Relaxed structures: Fm-3m Al(111) on Im-3m Cr(111)

9 cells of Al(111) on 4 of Cr(111), with [01-1] along [10-1]; the film is strained by −1.1% and −1.1% in the plane and +1.0% along its normal. The learned potential PET-MAD placed the film on the substrate, for up to three pairs of terminations. DFT then relaxed up to 6 Å on each side of the interface, with the rest of the substrate held and the rest of the film rigid, and the same atoms of each slab alone.

The interface (Al54Cr56), relaxed in r2SCAN+rVV10:
110
Lattice="8.346 0 0 -4.173 7.2279 0 0 0 38.4" pbc="T T F"
Cr 2.087 1.205 6.836
Cr 6.26 1.205 6.836
Cr 0 4.819 6.836
Cr 4.173 4.819 6.836
Cr 0 0 7.688
Cr 4.173 0 7.688
Cr -2.087 3.614 7.688
Cr 2.087 3.614 7.688
Cr 0 2.409 8.54
Cr 4.173 2.409 8.54
Cr -2.087 6.023 8.54
Cr 2.087 6.023 8.54
Cr 2.087 1.205 9.391
Cr 6.26 1.205 9.391
Cr 0 4.819 9.391
Cr 4.173 4.819 9.391
Cr 0 0 10.243
Cr 4.173 0 10.243
Cr -2.087 3.614 10.243
Cr 2.087 3.614 10.243
Cr 0 2.409 11.095
Cr 4.173 2.409 11.095
Cr -2.087 6.023 11.095
Cr 2.087 6.023 11.095
Cr 2.087 1.205 11.947
Cr 6.26 1.205 11.947
Cr 0 4.819 11.947
Cr 4.173 4.819 11.947
Cr -2.085 3.614 12.799
Cr 2.087 3.614 12.799
Cr -4.171 7.227 12.791
Cr 0.001 7.227 12.799
Cr 0.001 2.411 13.646
Cr -2.082 6.021 13.644
Cr 2.086 6.021 13.646
Cr 4.175 2.408 13.656
Cr 2.087 1.204 14.492
Cr 6.262 1.203 14.494
Cr 0.003 4.817 14.514
Cr 4.174 4.818 14.492
Cr 0 0 15.332
Cr 4.175 0.004 15.361
Cr 2.092 3.611 15.361
Cr 6.257 3.611 15.361
Cr 0.001 2.407 16.16
Cr 4.178 2.406 16.19
Cr -2.086 6.023 16.152
Cr 2.089 6.023 16.16
Cr 2.046 1.181 17.049
Cr 4.174 4.866 17.049
Cr 6.305 1.179 17.062
Cr 0.007 4.814 17.153
Cr 4.172 0.11 17.848
Cr 6.164 3.56 17.848
Cr 2.192 3.553 17.852
Cr -4.168 7.225 17.901
Al -0.001 2.344 18.729
Al -2.131 6.049 18.709
Al 2.143 6.058 18.729
Al 2.616 1.508 19.644
Al 4.175 4.21 19.644
Al 5.666 1.548 19.654
Al -1.424 4.006 20.232
Al 1.396 4.013 20.237
Al -0.008 6.458 20.232
Al -4.153 7.217 20.649
Al 4.17 2.411 22.046
Al 2.65 0.035 22.247
Al 5.468 4.916 22.247
Al 5.665 0.025 22.257
Al 1.362 2.324 22.28
Al 6.984 2.31 22.257
Al 2.842 4.887 22.28
Al -0.016 4.828 22.374
Al 1.421 0.786 24.566
Al 4.203 0.786 24.566
Al 6.985 0.786 24.566
Al 0.03 3.196 24.566
Al 2.812 3.196 24.566
Al 5.594 3.196 24.566
Al -1.361 5.605 24.566
Al 1.421 5.605 24.566
Al 4.203 5.605 24.566
Al 0.03 1.589 26.886
Al 2.812 1.589 26.886
Al 5.594 1.589 26.886
Al -1.361 3.999 26.886
Al 1.421 3.999 26.886
Al 4.203 3.999 26.886
Al -2.752 6.408 26.886
Al 0.03 6.408 26.886
Al 2.812 6.408 26.886
Al -1.356 2.392 29.2
Al 1.426 2.392 29.2
Al 4.208 2.392 29.2
Al -2.747 4.801 29.2
Al 0.035 4.801 29.2
Al 2.817 4.801 29.2
Al -4.138 7.21 29.2
Al -1.356 7.21 29.2
Al 1.426 7.21 29.2
Al 1.429 0.78 31.533
Al 4.211 0.78 31.533
Al 6.993 0.78 31.533
Al 0.038 3.189 31.533
Al 2.82 3.189 31.533
Al 5.602 3.189 31.533
Al -1.353 5.598 31.533
Al 1.429 5.598 31.533
Al 4.211 5.598 31.533

The strained slab of Fm-3m Al(111) alone (Al54), relaxed in r2SCAN+rVV10:
54
Lattice="8.346 0 0 -4.173 7.2279 0 0 0 25.6" pbc="T T F"
Al -0.041 1.64 6.977
Al 2.741 1.64 6.977
Al 5.523 1.64 6.977
Al -1.432 4.049 6.977
Al 1.35 4.049 6.977
Al 4.132 4.049 6.977
Al -2.823 6.458 6.977
Al -0.041 6.458 6.977
Al 2.741 6.458 6.977
Al 2.758 0.025 9.332
Al 5.54 0.025 9.332
Al 8.322 0.025 9.332
Al 1.367 2.435 9.332
Al 4.149 2.435 9.332
Al 6.931 2.435 9.332
Al -0.024 4.844 9.332
Al 2.758 4.844 9.332
Al 5.54 4.844 9.332
Al 1.391 0.818 11.639
Al 4.173 0.818 11.639
Al 6.955 0.818 11.639
Al 0 3.227 11.639
Al 2.782 3.227 11.639
Al 5.564 3.227 11.639
Al -1.391 5.636 11.639
Al 1.391 5.636 11.639
Al 4.173 5.636 11.639
Al 0 1.621 13.96
Al 2.782 1.621 13.96
Al 5.564 1.621 13.96
Al -1.391 4.03 13.96
Al 1.391 4.03 13.96
Al 4.173 4.03 13.96
Al -2.782 6.439 13.96
Al 0 6.439 13.96
Al 2.782 6.439 13.96
Al 0.004 0.014 16.273
Al 2.786 0.014 16.273
Al 5.568 0.014 16.273
Al -1.387 2.423 16.273
Al 1.395 2.423 16.273
Al 4.177 2.423 16.273
Al -2.778 4.833 16.273
Al 0.004 4.833 16.273
Al 2.786 4.833 16.273
Al 1.398 0.811 18.607
Al 4.18 0.811 18.607
Al 6.962 0.811 18.607
Al 0.007 3.22 18.607
Al 2.789 3.22 18.607
Al 5.571 3.22 18.607
Al -1.384 5.63 18.607
Al 1.398 5.63 18.607
Al 4.18 5.63 18.607
